Relaxed structures from a DFT study of interstitial C inside the layer in free-standing monolayer 2H-WS2

They can include metastable forms and reference structures, such as a clean host or a free molecule. Learned potentials proposed many of the starting structures, and made any amorphous part.

A slab (CS72W36, charge +1, net moment 1 μB), relaxed in HSE06:
109
Lattice="18.9535 0 0 -9.4768 16.4142 0 0 0 19" pbc="T T F"
S -0.616 2.18 7.435
S 3.162 1.809 8.432
S 6.319 1.817 8.428
S 9.47 1.819 8.416
S 12.611 1.815 8.396
S 15.704 1.764 8.359
S 1.596 4.523 8.402
S 4.749 4.548 8.419
S 7.899 4.555 8.419
S 11.049 4.559 8.408
S 14.201 4.568 8.375
S -1.573 4.667 8.359
S -3.163 7.321 8.396
S 0.018 7.319 8.389
S 3.171 7.287 8.408
S 6.325 7.29 8.415
S 9.479 7.294 8.414
S 12.632 7.301 8.408
S -4.738 10.039 8.416
S -1.575 10.041 8.411
S 1.588 10.033 8.411
S 4.746 10.026 8.411
S 7.906 10.027 8.415
S 11.061 10.032 8.418
S -6.311 12.77 8.428
S -3.157 12.769 8.426
S 0.001 12.766 8.418
S 3.161 12.758 8.411
S 6.331 12.76 8.408
S 9.492 12.763 8.418
S -7.883 15.508 8.432
S -4.738 15.502 8.438
S -1.581 15.499 8.426
S 1.573 15.494 8.411
S 4.726 15.475 8.389
S 7.937 15.506 8.402
C 0.149 1.739 8.793
W -1.541 2.713 9.818
W 14.203 2.739 9.935
W 0.02 5.483 9.93
W 15.785 5.48 9.935
W 6.318 16.391 9.93
W 0.032 0 9.999
W 1.596 2.708 10
W 4.743 2.733 9.988
W 7.9 2.734 9.981
W 11.054 2.734 9.966
W 3.164 5.462 9.968
W 6.323 5.468 9.977
W 9.479 5.471 9.974
W 12.638 5.47 9.958
W -4.738 8.21 9.966
W -1.57 8.21 9.958
W 1.59 8.205 9.964
W 4.745 8.203 9.97
W 7.902 8.204 9.974
W 11.058 8.205 9.974
W -6.315 10.941 9.981
W -3.155 10.941 9.978
W 0.007 10.941 9.973
W 3.167 10.938 9.97
W 6.325 10.939 9.97
W 9.482 10.94 9.977
W -7.892 13.677 9.988
W -4.733 13.675 9.991
W -1.574 13.675 9.983
W 1.585 13.673 9.973
W 4.746 13.67 9.963
W 7.908 13.678 9.967
W -6.315 16.412 10.004
W -3.153 16.411 9.991
W 0.004 16.411 9.978
W 3.161 16.405 9.958
S 15.832 1.834 11.432
S -1.57 4.522 11.432
S -0.033 1.842 11.534
S 6.327 1.824 11.546
S 9.485 1.823 11.535
S 12.648 1.822 11.51
S 1.572 4.563 11.521
S 4.74 4.563 11.537
S 7.903 4.56 11.537
S 11.065 4.558 11.525
S 14.23 4.551 11.504
S -3.152 7.285 11.51
S 0.006 7.288 11.513
S 3.164 7.289 11.525
S 6.322 7.294 11.533
S 9.481 7.293 11.534
S 12.641 7.288 11.525
S -4.733 10.024 11.535
S -1.571 10.022 11.529
S 1.588 10.024 11.528
S 4.746 10.027 11.529
S 7.9 10.028 11.533
S 11.059 10.026 11.537
S -6.314 12.759 11.546
S -3.15 12.758 11.544
S 0.01 12.761 11.536
S 3.169 12.762 11.528
S 6.326 12.765 11.525
S 9.475 12.763 11.536
S -1.568 15.499 11.544
S 1.591 15.5 11.529
S 4.748 15.501 11.513
S 7.89 15.507 11.52
S 3.172 1.823 11.565
S -7.891 15.492 11.564
S -4.727 15.496 11.554

A slab (CS72W36), relaxed in HSE06:
109
Lattice="18.9535 0 0 -9.4768 16.4142 0 0 0 19" pbc="T T F"
S 0.046 1.848 7.95
S 3.178 1.819 7.945
S 6.325 1.821 7.94
S 9.47 1.821 7.94
S 12.617 1.818 7.945
S 15.749 1.848 7.95
S 1.586 4.575 7.945
S 4.743 4.559 7.943
S 7.898 4.559 7.941
S 11.053 4.559 7.943
S 14.209 4.575 7.945
S -1.579 4.655 7.884
S -3.165 7.319 7.941
S 0.007 7.319 7.941
S 3.163 7.299 7.94
S 6.32 7.292 7.941
S 9.476 7.292 7.941
S 12.633 7.299 7.94
S -4.734 10.031 7.939
S -1.579 10.036 7.939
S 1.576 10.031 7.939
S 4.735 10.023 7.94
S 7.898 10.024 7.943
S 11.06 10.023 7.94
S -6.298 12.746 7.941
S 3.14 12.746 7.941
S 6.306 12.75 7.945
S 9.489 12.75 7.945
S -3.152 12.761 7.939
S -0.006 12.761 7.939
S 7.898 15.447 7.95
S -7.813 15.451 7.884
S -4.713 15.493 7.941
S -1.579 15.495 7.939
S 1.554 15.493 7.941
S 4.654 15.451 7.884
C 17.374 0.91 9.499
W 4.751 2.733 9.5
W 7.898 2.735 9.5
W 11.044 2.733 9.5
W 1.615 2.754 9.5
W 14.181 2.754 9.5
W -1.579 2.926 9.5
W -3.153 5.501 9.5
W -0.005 5.501 9.5
W 3.165 5.48 9.5
W 6.321 5.471 9.5
W 9.475 5.471 9.5
W 12.63 5.48 9.5
W -4.744 8.216 9.5
W -1.579 8.222 9.5
W 1.585 8.216 9.5
W 4.74 8.204 9.5
W 7.898 8.202 9.5
W 11.055 8.204 9.5
W -6.31 10.93 9.5
W -3.156 10.942 9.5
W -0.002 10.942 9.5
W 3.152 10.93 9.5
W 6.311 10.93 9.5
W 9.484 10.93 9.5
W 7.898 13.636 9.5
W -7.866 13.665 9.5
W -4.724 13.668 9.5
W -1.579 13.673 9.5
W 1.565 13.668 9.5
W 4.708 13.665 9.5
W -9.31 16.316 9.5
W 6.152 16.316 9.5
W -6.293 16.391 9.5
W -3.146 16.411 9.5
W -0.013 16.411 9.5
W 3.134 16.391 9.5
S 0.046 1.848 11.049
S 15.749 1.848 11.05
S 7.898 15.447 11.05
S 3.178 1.819 11.055
S 6.325 1.821 11.06
S 9.47 1.821 11.06
S 12.618 1.818 11.056
S 1.586 4.575 11.055
S 4.743 4.559 11.057
S 7.898 4.559 11.059
S 11.053 4.559 11.057
S 14.209 4.575 11.056
S -1.579 4.654 11.116
S -3.165 7.319 11.059
S 0.007 7.319 11.059
S 3.163 7.299 11.06
S 6.32 7.292 11.059
S 9.476 7.292 11.059
S 12.633 7.299 11.06
S -4.734 10.031 11.062
S -1.579 10.036 11.062
S 1.576 10.031 11.062
S 4.735 10.023 11.06
S 7.898 10.024 11.057
S 11.06 10.023 11.06
S -6.298 12.746 11.059
S 3.14 12.746 11.059
S 6.306 12.75 11.055
S 9.489 12.75 11.055
S -3.152 12.761 11.062
S -0.006 12.761 11.062
S -7.813 15.451 11.116
S -4.713 15.493 11.059
S -1.579 15.495 11.062
S 1.554 15.493 11.059
S 4.655 15.451 11.116

A slab (CS72W36, charge -1, net moment 1 μB), relaxed in HSE06:
109
Lattice="18.9535 0 0 -9.4768 16.4142 0 0 0 19" pbc="T T F"
S 7.9 15.438 7.247
S 3.14 1.813 8.547
S 6.309 1.82 8.533
S 9.479 1.82 8.533
S 12.648 1.813 8.547
S -1.583 4.538 8.544
S 1.568 4.541 8.539
S 14.22 4.542 8.539
S 4.731 4.554 8.531
S 7.894 4.557 8.529
S 11.058 4.554 8.532
S -3.162 7.288 8.53
S -0.004 7.288 8.53
S 3.156 7.293 8.529
S 6.315 7.299 8.529
S 9.473 7.299 8.529
S 12.633 7.293 8.529
S -4.745 10.033 8.529
S -1.583 10.03 8.528
S 1.58 10.033 8.529
S 4.742 10.043 8.534
S 7.894 10.047 8.539
S 11.046 10.043 8.534
S -6.334 12.776 8.542
S -3.167 12.769 8.532
S 0.001 12.769 8.532
S 3.169 12.776 8.542
S -4.76 15.503 8.541
S -1.583 15.502 8.533
S 1.594 15.503 8.541
S -0.023 1.773 8.571
S 15.811 1.773 8.571
S 6.331 12.802 8.555
S 9.457 12.802 8.555
S -7.953 15.509 8.567
S 4.788 15.509 8.567
C 7.894 15.54 8.937
W 1.568 2.726 10.11
W 4.731 2.732 10.093
W 7.894 2.734 10.087
W 11.057 2.732 10.093
W 14.22 2.726 10.11
W 17.371 2.728 10.12
W -0.005 5.467 10.094
W 3.152 5.468 10.088
W 6.314 5.471 10.085
W 9.475 5.471 10.085
W 12.636 5.468 10.088
W 15.793 5.467 10.094
W -1.583 8.205 10.085
W 1.576 8.206 10.085
W 4.735 8.21 10.086
W 7.894 8.212 10.088
W 11.053 8.21 10.086
W 14.212 8.206 10.085
W -3.162 10.942 10.086
W -0.003 10.942 10.086
W 3.157 10.944 10.091
W 12.631 10.944 10.091
W 6.316 10.954 10.101
W 9.472 10.954 10.101
W -4.745 13.677 10.095
W -1.583 13.677 10.088
W 1.579 13.677 10.095
W 4.739 13.685 10.114
W 7.894 13.726 10.124
W 11.049 13.685 10.114
W -6.334 16.409 10.11
W -3.166 16.412 10.091
W 0 16.412 10.091
W 3.169 16.409 10.11
W 6.343 16.386 10.161
W 9.445 16.386 10.161
S 6.315 1.822 11.646
S 9.473 1.822 11.647
S 4.735 4.56 11.645
S 7.894 4.56 11.642
S 11.053 4.56 11.645
S -3.162 7.297 11.644
S -0.003 7.297 11.644
S 3.156 7.296 11.642
S 6.314 7.296 11.642
S 9.474 7.296 11.642
S 12.633 7.295 11.642
S -4.74 10.029 11.644
S -1.583 10.029 11.642
S 1.575 10.029 11.644
S 4.735 10.031 11.648
S 11.053 10.031 11.649
S -3.16 12.764 11.646
S -0.005 12.764 11.646
S -1.583 15.5 11.646
S -0.005 1.834 11.686
S 3.156 1.823 11.66
S 12.632 1.823 11.66
S 15.793 1.834 11.686
S -1.583 4.566 11.66
S 1.576 4.561 11.653
S 14.212 4.561 11.653
S 7.894 10.032 11.651
S -6.317 12.761 11.658
S 3.152 12.761 11.658
S 6.316 12.767 11.67
S 9.472 12.767 11.67
S -7.89 15.491 11.69
S -4.74 15.499 11.654
S 1.574 15.499 11.654
S 4.725 15.491 11.69
S 7.894 15.49 11.753

A slab (CS72W36, net moment 2 μB), relaxed in HSE06:
109
Lattice="18.9535 0 0 -9.4768 16.4142 0 0 0 19" pbc="T T F"
S 7.895 15.513 7.278
S 6.316 1.823 8.549
S 9.479 1.823 8.549
S 4.737 4.558 8.549
S 7.898 4.559 8.548
S 11.058 4.558 8.549
S 3.16 7.295 8.55
S 6.319 7.297 8.55
S 9.477 7.297 8.55
S 12.636 7.295 8.55
S -1.579 15.502 8.549
S -0.011 1.803 8.562
S 3.154 1.82 8.552
S 12.641 1.82 8.552
S 15.806 1.803 8.562
S -1.579 4.55 8.555
S 1.577 4.552 8.553
S 14.219 4.552 8.553
S -3.158 7.292 8.551
S 0 7.292 8.551
S -4.74 10.032 8.552
S -1.579 10.03 8.551
S 1.582 10.032 8.551
S 4.744 10.037 8.553
S 7.898 10.037 8.553
S 11.051 10.037 8.553
S -6.325 12.77 8.554
S -3.161 12.767 8.551
S 0.003 12.767 8.551
S 3.167 12.77 8.554
S 6.33 12.786 8.562
S 9.466 12.786 8.562
S -7.921 15.501 8.562
S -4.746 15.503 8.552
S 1.588 15.503 8.552
S 4.762 15.502 8.562
C 7.898 15.503 8.908
W 3.152 0.001 10.113
W 6.316 -0.001 10.107
W 9.479 -0.001 10.107
W 12.643 0.001 10.113
W 1.578 2.728 10.114
W 4.737 2.734 10.108
W 7.898 2.735 10.106
W 11.058 2.734 10.108
W 14.218 2.728 10.113
W 17.374 2.729 10.118
W -3.158 5.468 10.11
W 0 5.468 10.11
W 3.158 5.47 10.107
W 6.318 5.471 10.106
W 9.477 5.471 10.106
W 12.637 5.47 10.107
W -4.739 8.206 10.108
W -1.579 8.206 10.109
W 1.581 8.206 10.108
W 4.739 8.208 10.108
W 7.898 8.209 10.109
W 11.056 8.208 10.108
W -6.32 10.945 10.11
W -3.159 10.943 10.109
W 0.001 10.943 10.109
W 3.162 10.945 10.11
W 6.323 10.948 10.114
W 9.472 10.948 10.114
W -4.741 13.679 10.11
W -1.579 13.679 10.108
W 1.583 13.679 10.11
W 4.744 13.681 10.118
W 7.898 13.705 10.132
W 11.052 13.681 10.118
W 6.341 16.401 10.133
W 9.455 16.401 10.133
S 0.001 1.821 11.68
S 3.159 1.823 11.67
S 6.318 1.823 11.664
S 9.477 1.823 11.664
S 12.636 1.823 11.67
S 15.794 1.821 11.68
S -1.579 4.559 11.671
S 1.58 4.557 11.667
S 4.739 4.559 11.665
S 7.898 4.559 11.664
S 11.056 4.559 11.665
S 14.215 4.557 11.667
S -3.159 7.294 11.666
S 0.001 7.294 11.666
S 3.16 7.294 11.665
S 6.318 7.294 11.665
S 9.477 7.294 11.665
S 12.635 7.294 11.665
S -4.739 10.03 11.666
S -1.579 10.031 11.666
S 1.581 10.03 11.666
S 4.741 10.031 11.668
S 7.898 10.03 11.671
S 11.054 10.031 11.668
S -6.318 12.766 11.671
S -3.159 12.767 11.666
S 0.001 12.767 11.666
S 3.159 12.766 11.671
S 6.321 12.768 11.679
S 9.474 12.768 11.679
S -7.899 15.503 11.679
S -4.74 15.503 11.667
S -1.579 15.503 11.665
S 1.581 15.504 11.667
S 4.741 15.503 11.679
S 7.898 15.502 11.722

A slab (CS72W36, charge -2), relaxed in HSE06:
109
Lattice="18.9535 0 0 -9.4768 16.4142 0 0 0 19" pbc="T T F"
S 7.898 15.502 7.215
S 3.133 1.808 8.542
S 6.31 1.821 8.521
S 9.486 1.821 8.521
S 12.662 1.808 8.542
S -1.579 4.527 8.538
S 1.568 4.536 8.529
S 14.227 4.536 8.529
S 4.732 4.553 8.521
S 7.898 4.559 8.517
S 11.063 4.553 8.521
S -3.158 7.286 8.516
S 0 7.286 8.516
S 3.161 7.294 8.518
S 6.32 7.303 8.521
S 9.475 7.303 8.521
S 12.634 7.294 8.518
S -4.746 10.035 8.516
S -1.579 10.031 8.512
S 1.587 10.035 8.516
S 4.753 10.052 8.529
S 7.898 10.06 8.543
S 11.042 10.052 8.529
S -6.345 12.782 8.538
S -3.166 12.77 8.516
S 0.008 12.77 8.516
S 3.187 12.782 8.538
S -4.764 15.504 8.529
S -1.579 15.504 8.518
S 1.606 15.504 8.529
S -0.029 1.752 8.567
S 15.825 1.753 8.567
S 6.365 12.827 8.567
S 9.43 12.828 8.567
S -7.974 15.511 8.567
S 4.815 15.511 8.567
C 7.898 15.503 8.932
W 1.562 2.725 10.105
W 4.732 2.731 10.082
W 7.898 2.733 10.074
W 11.064 2.731 10.082
W 14.233 2.725 10.105
W 17.374 2.718 10.119
W -3.157 5.467 10.082
W -0.001 5.467 10.082
W 3.154 5.467 10.077
W 6.316 5.472 10.074
W 9.479 5.472 10.074
W 12.642 5.468 10.076
W -4.737 8.208 10.071
W -1.579 8.206 10.069
W 1.578 8.208 10.071
W 4.739 8.213 10.077
W 7.898 8.215 10.083
W 11.056 8.213 10.077
W -6.32 10.946 10.083
W -3.159 10.943 10.069
W 0.001 10.943 10.069
W 3.162 10.946 10.083
W 6.319 10.963 10.106
W 9.477 10.963 10.106
W -4.742 13.679 10.083
W -1.579 13.677 10.071
W 1.584 13.679 10.082
W 4.754 13.687 10.119
W 11.041 13.687 10.119
W -6.336 16.404 10.105
W -3.165 16.411 10.076
W 0.006 16.411 10.076
W 3.177 16.404 10.105
W 7.897 13.727 10.172
W 6.361 16.39 10.171
W 9.435 16.39 10.172
S 3.157 1.822 11.65
S 6.318 1.821 11.632
S 9.477 1.821 11.632
S 12.638 1.822 11.65
S -1.579 4.567 11.649
S 1.577 4.564 11.643
S 4.737 4.56 11.632
S 7.898 4.559 11.628
S 11.058 4.56 11.632
S 14.218 4.564 11.643
S -3.158 7.299 11.63
S -0.001 7.299 11.63
S 3.157 7.296 11.629
S 6.316 7.296 11.632
S 9.479 7.296 11.632
S 12.638 7.296 11.629
S -4.734 10.03 11.63
S -1.579 10.031 11.625
S 1.576 10.03 11.63
S 4.733 10.03 11.644
S 11.062 10.03 11.644
S -6.311 12.762 11.649
S -3.156 12.763 11.63
S -0.002 12.763 11.63
S 3.153 12.763 11.649
S -4.735 15.498 11.643
S -1.579 15.5 11.629
S 1.577 15.498 11.643
S -0.001 1.839 11.694
S 15.796 1.839 11.694
S 7.898 10.033 11.65
S 6.304 12.76 11.694
S 9.491 12.76 11.694
S -7.884 15.492 11.694
S 4.726 15.492 11.694
S 7.898 15.502 11.785

A slab (CS72W36, charge +2), relaxed in rev-vdW-DF2:
109
Lattice="19.0394 0 0 -9.5197 16.4886 0 0 0 19" pbc="T T F"
S -0.003 2.404 7.502
S 3.178 1.785 8.195
S 6.361 1.82 8.223
S 9.52 1.828 8.235
S 12.678 1.819 8.223
S 15.861 1.785 8.194
S 4.771 4.606 8.219
S 7.939 4.59 8.247
S 11.1 4.59 8.247
S 14.268 4.606 8.219
S -1.631 4.74 8.196
S 1.632 4.74 8.196
S 0 7.404 8.245
S 6.356 7.345 8.281
S 9.52 7.338 8.288
S 12.684 7.345 8.281
S -3.19 7.387 8.265
S 3.19 7.388 8.265
S -4.771 10.085 8.303
S -1.592 10.101 8.288
S 1.592 10.101 8.288
S 4.771 10.085 8.303
S 7.94 10.073 8.32
S 11.1 10.073 8.32
S -6.359 12.798 8.318
S -3.18 12.814 8.289
S 0 12.821 8.28
S 3.18 12.814 8.289
S 6.359 12.798 8.318
S 9.52 12.792 8.343
S -7.948 15.499 8.317
S -4.757 15.531 8.258
S 4.757 15.531 8.258
S 7.948 15.499 8.317
S -1.583 15.555 8.252
S 1.583 15.555 8.251
C 0.001 1.391 8.762
W -1.513 2.772 9.652
W 1.513 2.773 9.652
W 9.52 0.002 9.821
W 4.755 2.746 9.767
W 7.933 2.748 9.81
W 11.106 2.748 9.81
W 14.284 2.746 9.767
W -3.193 5.53 9.807
W 3.193 5.53 9.807
W 6.346 5.49 9.827
W 9.52 5.489 9.839
W 12.693 5.49 9.827
W 0 5.551 9.784
W -6.338 16.463 9.823
W -3.172 16.485 9.815
W 3.172 16.485 9.815
W 6.338 16.463 9.822
W 4.768 8.248 9.867
W 7.935 8.232 9.878
W 11.104 8.232 9.878
W 14.272 8.248 9.866
W -1.587 8.263 9.851
W 1.588 8.264 9.851
W -3.177 10.994 9.876
W 0 11.001 9.867
W 3.177 10.994 9.876
W 6.347 10.976 9.898
W 9.52 10.969 9.914
W 12.693 10.976 9.898
W -4.76 13.728 9.87
W -1.587 13.742 9.852
W 1.587 13.742 9.852
W 4.76 13.728 9.87
W 7.926 13.704 9.917
W 11.114 13.704 9.917
W 9.52 16.362 9.966
S 3.115 1.872 11.29
S 15.924 1.872 11.289
S -1.569 4.553 11.316
S 1.569 4.553 11.317
S 6.327 1.84 11.369
S 9.52 1.836 11.39
S 12.712 1.84 11.369
S 0 1.899 11.393
S 4.747 4.552 11.376
S 7.928 4.562 11.404
S 11.112 4.562 11.404
S 14.292 4.552 11.375
S -3.168 7.319 11.422
S 0 7.325 11.416
S 3.168 7.319 11.422
S 6.343 7.298 11.436
S 9.52 7.297 11.445
S 12.697 7.298 11.436
S -1.584 10.079 11.446
S 1.584 10.079 11.446
S -3.163 12.832 11.445
S 0 12.839 11.436
S 3.163 12.832 11.446
S -4.743 15.588 11.411
S -1.586 15.59 11.406
S 1.586 15.59 11.406
S 4.743 15.589 11.411
S 7.926 10.045 11.478
S 11.113 10.045 11.478
S -4.751 10.062 11.462
S 4.751 10.062 11.462
S -6.32 12.803 11.476
S 6.32 12.803 11.476
S 9.52 12.796 11.498
S -7.855 15.553 11.49
S 7.855 15.553 11.49

A slab (CS72W36, charge +1, net moment 1 μB), relaxed in rev-vdW-DF2:
109
Lattice="19.0394 0 0 -9.5197 16.4886 0 0 0 19" pbc="T T F"
S 3.219 1.832 7.924
S 6.362 1.836 7.919
S 9.504 1.836 7.919
S 12.647 1.832 7.924
S 0.08 1.858 7.92
S 15.786 1.858 7.92
S -1.587 4.594 7.9
S 1.605 4.589 7.927
S 4.773 4.59 7.923
S 7.933 4.593 7.921
S 11.093 4.591 7.923
S 14.261 4.59 7.927
S -3.176 7.319 7.927
S 0.003 7.319 7.927
S 3.181 7.334 7.923
S 6.351 7.341 7.922
S 9.515 7.341 7.922
S 12.686 7.334 7.923
S -4.753 10.063 7.922
S -1.586 10.06 7.922
S 1.581 10.063 7.922
S 4.76 10.081 7.923
S 7.933 10.094 7.927
S 11.107 10.082 7.923
S -6.32 12.803 7.924
S -3.163 12.807 7.92
S -0.01 12.807 7.92
S 3.147 12.804 7.924
S 6.337 12.844 7.931
S 9.53 12.844 7.931
S -7.804 15.531 7.858
S 4.631 15.532 7.858
S -4.709 15.56 7.918
S -1.586 15.561 7.917
S 1.537 15.56 7.918
S 7.933 15.604 7.946
W 6.37 0 9.499
W 9.496 0 9.499
C 17.454 0.674 9.52
W -1.587 2.817 9.508
W 1.646 2.761 9.502
W 4.788 2.755 9.499
W 7.933 2.759 9.499
W 11.079 2.756 9.499
W 14.22 2.761 9.502
W -0.002 5.487 9.503
W 3.188 5.507 9.501
W 6.353 5.509 9.499
W 9.513 5.51 9.499
W 12.678 5.507 9.501
W 15.868 5.488 9.503
W -1.586 8.233 9.501
W 1.59 8.238 9.501
W 14.277 8.238 9.501
W 4.765 8.252 9.5
W 7.933 8.258 9.5
W 11.101 8.252 9.5
W -6.336 10.978 9.5
W -3.169 10.978 9.5
W -0.004 10.978 9.5
W 3.163 10.979 9.5
W 6.34 11.007 9.5
W 9.527 11.007 9.5
W -7.89 13.744 9.5
W -4.735 13.728 9.499
W -1.586 13.729 9.499
W 1.563 13.729 9.499
W 4.717 13.744 9.5
W 7.933 13.762 9.501
W -9.272 16.399 9.501
W 6.1 16.4 9.501
W -6.281 16.474 9.5
W 3.108 16.474 9.5
S 3.222 1.831 11.077
S 6.363 1.835 11.078
S 9.503 1.836 11.078
S 12.644 1.831 11.077
S 0.087 1.858 11.09
S 15.779 1.858 11.09
S -1.587 4.599 11.11
S 1.607 4.59 11.077
S 4.775 4.59 11.076
S 7.933 4.592 11.077
S 11.092 4.59 11.076
S 14.259 4.59 11.077
S -3.177 7.321 11.077
S 0.004 7.321 11.077
S 3.182 7.334 11.078
S 6.351 7.341 11.077
S 9.515 7.341 11.077
S 12.685 7.334 11.078
S -4.754 10.065 11.078
S -1.586 10.062 11.078
S 1.581 10.065 11.078
S 4.76 10.081 11.077
S 7.933 10.094 11.073
S 11.107 10.082 11.077
S -6.319 12.804 11.075
S -3.163 12.808 11.079
S -0.01 12.808 11.079
S 3.147 12.804 11.075
S 6.337 12.844 11.069
S 9.53 12.844 11.069
S -7.802 15.53 11.142
S 4.629 15.531 11.141
S -4.709 15.56 11.08
S -1.586 15.561 11.08
S 1.536 15.56 11.08
S 7.933 15.61 11.056

A slab (CS72W36), relaxed in rev-vdW-DF2:
109
Lattice="19.0394 0 0 -9.5197 16.4886 0 0 0 19" pbc="T T F"
S 3.192 1.828 7.927
S 6.353 1.832 7.923
S 9.513 1.832 7.923
S 12.674 1.829 7.927
S 0.049 1.86 7.928
S 15.817 1.861 7.928
S 1.593 4.598 7.927
S 4.764 4.582 7.926
S 7.933 4.582 7.924
S 11.102 4.582 7.926
S 14.273 4.598 7.927
S -1.587 4.675 7.864
S 3.176 7.334 7.923
S 6.348 7.327 7.924
S 9.518 7.327 7.924
S 12.69 7.334 7.922
S -3.18 7.353 7.924
S 0.006 7.353 7.924
S -4.756 10.079 7.921
S -1.587 10.083 7.921
S 1.583 10.079 7.921
S 4.756 10.071 7.923
S 7.933 10.072 7.926
S 11.11 10.071 7.922
S -6.328 12.807 7.924
S -3.167 12.821 7.921
S -0.006 12.821 7.921
S 3.155 12.807 7.924
S 6.334 12.81 7.927
S 9.532 12.81 7.927
S -7.851 15.525 7.864
S 4.678 15.526 7.865
S 7.933 15.515 7.928
S -4.735 15.566 7.924
S -1.586 15.568 7.921
S 1.562 15.566 7.924
W 6.359 -0.001 9.5
W 9.507 -0.001 9.5
C 17.453 0.916 9.5
W 4.772 2.748 9.5
W 11.094 2.748 9.5
W 1.621 2.768 9.5
W 7.933 2.75 9.5
W 14.245 2.768 9.5
W -1.587 2.944 9.5
W -3.167 5.526 9.5
W -0.007 5.526 9.5
W 3.179 5.507 9.5
W 6.349 5.498 9.5
W 9.517 5.498 9.5
W 12.687 5.507 9.5
W 4.762 8.243 9.5
W 7.933 8.241 9.5
W 11.104 8.243 9.5
W -4.766 8.256 9.5
W -1.587 8.26 9.5
W 1.592 8.256 9.5
W -6.34 10.982 9.5
W -3.171 10.994 9.5
W -0.002 10.994 9.5
W 3.166 10.982 9.5
W 6.34 10.982 9.5
W 9.526 10.982 9.5
W -7.904 13.731 9.5
W -4.746 13.733 9.5
W -1.587 13.738 9.5
W 1.573 13.733 9.5
W 4.731 13.731 9.5
W 7.933 13.7 9.5
W -9.35 16.391 9.5
W 6.178 16.391 9.5
W -6.324 16.468 9.5
W 3.151 16.468 9.5
S 3.192 1.829 11.073
S 6.353 1.832 11.077
S 9.513 1.832 11.077
S 12.674 1.829 11.073
S 0.049 1.86 11.072
S 15.817 1.861 11.073
S 1.593 4.598 11.073
S 4.764 4.582 11.074
S 7.933 4.582 11.076
S 11.102 4.583 11.074
S 14.273 4.598 11.073
S -1.587 4.675 11.136
S 3.176 7.334 11.077
S 6.348 7.327 11.076
S 9.518 7.328 11.076
S 12.69 7.334 11.077
S -3.18 7.353 11.076
S 0.006 7.353 11.076
S -4.756 10.079 11.078
S -1.587 10.083 11.078
S 1.583 10.079 11.079
S 4.756 10.071 11.077
S 7.933 10.072 11.074
S 11.11 10.071 11.077
S -6.328 12.807 11.076
S -3.167 12.821 11.078
S -0.006 12.821 11.079
S 3.155 12.807 11.076
S 6.334 12.81 11.073
S 9.532 12.81 11.073
S -7.851 15.525 11.136
S 4.678 15.526 11.136
S 7.933 15.515 11.073
S -4.735 15.566 11.076
S -1.587 15.568 11.079
S 1.562 15.566 11.076

A slab (CS72W36, charge -1, net moment 1 μB), relaxed in r2SCAN+rVV10:
109
Lattice="19.0199 0 0 -9.5099 16.4717 0 0 0 19" pbc="T T F"
S 7.925 15.507 7.242
S 3.154 1.82 8.54
S 6.335 1.828 8.525
S 9.516 1.828 8.525
S 12.697 1.82 8.539
S -1.585 4.554 8.536
S 1.577 4.558 8.531
S 4.751 4.57 8.523
S 7.925 4.574 8.52
S 11.1 4.57 8.523
S 14.273 4.558 8.53
S -3.169 7.314 8.521
S 0 7.314 8.521
S 3.17 7.319 8.52
S 6.341 7.326 8.521
S 9.51 7.326 8.52
S 12.68 7.319 8.52
S -4.758 10.069 8.52
S -1.585 10.066 8.519
S 1.589 10.069 8.52
S 4.762 10.079 8.526
S 7.925 10.085 8.532
S 11.088 10.079 8.525
S -6.354 12.823 8.534
S -3.174 12.815 8.523
S 0.005 12.815 8.523
S 3.184 12.823 8.534
S 6.358 12.849 8.548
S 9.492 12.849 8.548
S -4.773 15.558 8.533
S -1.585 15.557 8.524
S 1.604 15.558 8.533
S -0.019 1.779 8.564
S 15.87 1.779 8.563
S -7.978 15.565 8.56
S 4.808 15.564 8.559
C 7.927 15.598 8.93
W 1.576 2.736 10.107
W 4.751 2.742 10.09
W 7.925 2.744 10.083
W 11.1 2.742 10.09
W 14.274 2.736 10.107
W 17.435 2.737 10.117
W -3.168 5.487 10.089
W -0.002 5.487 10.09
W 3.166 5.488 10.084
W 6.339 5.491 10.081
W 9.512 5.491 10.081
W 12.684 5.488 10.084
W -4.754 8.236 10.08
W -1.585 8.235 10.081
W 1.584 8.236 10.081
W 4.755 8.24 10.082
W 7.925 8.242 10.084
W 11.095 8.24 10.082
W -6.341 10.983 10.087
W -3.17 10.981 10.081
W 0.001 10.981 10.081
W 3.172 10.983 10.087
W 6.341 10.995 10.098
W 9.51 10.994 10.098
W -7.93 13.735 10.112
W -4.758 13.726 10.091
W -1.585 13.726 10.084
W 1.588 13.726 10.091
W 4.76 13.735 10.112
W 7.925 13.776 10.124
W -6.353 16.467 10.108
W -3.173 16.47 10.087
W 0.004 16.47 10.087
W 3.184 16.467 10.107
W 6.367 16.443 10.16
W 9.483 16.444 10.161
S 6.341 1.83 11.647
S 9.51 1.83 11.647
S 4.755 4.577 11.646
S 7.925 4.577 11.642
S 11.096 4.577 11.645
S -3.17 7.323 11.644
S 0 7.323 11.645
S 3.17 7.322 11.643
S 6.34 7.323 11.643
S 9.511 7.323 11.643
S 12.681 7.322 11.642
S -4.753 10.065 11.644
S -1.585 10.065 11.642
S 1.584 10.065 11.644
S 4.754 10.067 11.65
S 11.096 10.067 11.649
S -3.168 12.809 11.647
S -0.001 12.809 11.647
S -1.585 15.555 11.646
S -0.001 1.841 11.689
S 3.171 1.831 11.662
S 12.68 1.831 11.661
S 15.851 1.841 11.688
S -1.585 4.582 11.66
S 1.585 4.579 11.654
S 14.266 4.579 11.654
S 7.925 10.069 11.652
S -6.336 12.806 11.658
S 3.166 12.806 11.659
S 6.342 12.812 11.673
S 9.509 12.812 11.673
S -7.913 15.546 11.694
S 4.744 15.547 11.694
S -4.752 15.554 11.656
S 1.583 15.554 11.656
S 7.925 15.547 11.758
